Relaxed structures: I4/mcm CuAl2(101) on Cmcm SrSn(001)

4 cells of CuAl2(101) on 3 of SrSn(001), with [11-1] along [310]; the film is strained by +0.7% and −0.8% in the plane and +0.3% along its normal. The learned potential PET-MAD placed the film on the substrate, for up to three pairs of terminations. DFT then relaxed up to 6 Å on each side of the interface, with the rest of the substrate held and the rest of the film rigid, and the same atoms of each slab alone.

The strained slab of I4/mcm CuAl2(101) alone (56 Al and 28 Cu atoms), relaxed in r2SCAN+rVV10:
84
Lattice="7.6062 6.0337 0 -7.6062 6.0337 0 0 0 25.6" pbc="T T F"
Al -0.689 2.769 6.969
Al -4.493 5.785 6.969
Al 3.113 5.785 6.969
Al -0.69 8.801 6.969
Cu 1.051 1.095 7.223
Cu -2.752 4.111 7.223
Cu 4.854 4.111 7.223
Cu 1.051 7.128 7.223
Al 2.554 3.097 7.626
Al -1.249 6.114 7.626
Al 6.358 6.114 7.626
Al 2.555 9.131 7.626
Al 1.104 5.093 8.754
Al -2.699 8.11 8.754
Al 4.907 8.11 8.754
Al 1.104 11.127 8.754
Cu -1.171 4.085 9.107
Cu -4.974 7.102 9.107
Cu 2.632 7.102 9.107
Cu -1.171 10.119 9.107
Al 0.336 2.057 9.458
Al -3.467 5.074 9.458
Al 4.139 5.074 9.458
Al 0.336 8.09 9.458
Al 2.678 3.119 10.591
Al -1.125 6.136 10.591
Al 6.481 6.136 10.591
Al 2.678 9.153 10.591
Cu 0.375 4.107 10.965
Cu -3.428 7.124 10.965
Cu 4.178 7.124 10.965
Cu 0.375 10.141 10.965
Al -1.946 3.137 11.302
Al -5.749 6.154 11.302
Al 1.857 6.154 11.302
Al -1.946 9.171 11.302
Al 0.424 2.058 12.463
Al -3.379 5.075 12.463
Al 4.227 5.075 12.463
Al 0.424 8.092 12.463
Cu 1.892 4.116 12.802
Cu -1.911 7.133 12.802
Cu 5.695 7.133 12.802
Cu 1.892 10.149 12.802
Al -0.441 5.074 13.139
Al -4.244 8.091 13.139
Al 3.363 8.091 13.139
Al -0.44 11.108 13.139
Al -1.872 3.123 14.331
Al -5.675 6.14 14.331
Al 1.931 6.14 14.331
Al -1.872 9.157 14.331
Cu -0.393 1.082 14.654
Cu -4.196 4.099 14.654
Cu 3.41 4.099 14.654
Cu -0.393 7.116 14.654
Al 1.075 3.125 15.018
Al -2.728 6.142 15.018
Al 4.878 6.142 15.018
Al 1.075 9.159 15.018
Al -0.389 5.092 16.167
Al -4.192 8.109 16.167
Al 3.414 8.109 16.167
Al -0.389 11.126 16.167
Cu 1.135 1.064 16.533
Cu -2.669 4.081 16.533
Cu 4.938 4.081 16.533
Cu 1.135 7.098 16.533
Al -1.135 2.067 16.886
Al -4.938 5.083 16.886
Al 2.668 5.083 16.886
Al -1.135 8.1 16.886
Al 1.236 3.059 18.078
Al -2.567 6.075 18.078
Al 5.039 6.075 18.078
Al 1.236 9.092 18.078
Cu -1.071 4.088 18.454
Cu -4.874 7.105 18.454
Cu 2.732 7.105 18.454
Cu -1.071 10.122 18.454
Al -3.15 2.751 18.651
Al -6.953 5.768 18.651
Al 0.653 5.768 18.651
Al -3.15 8.785 18.651
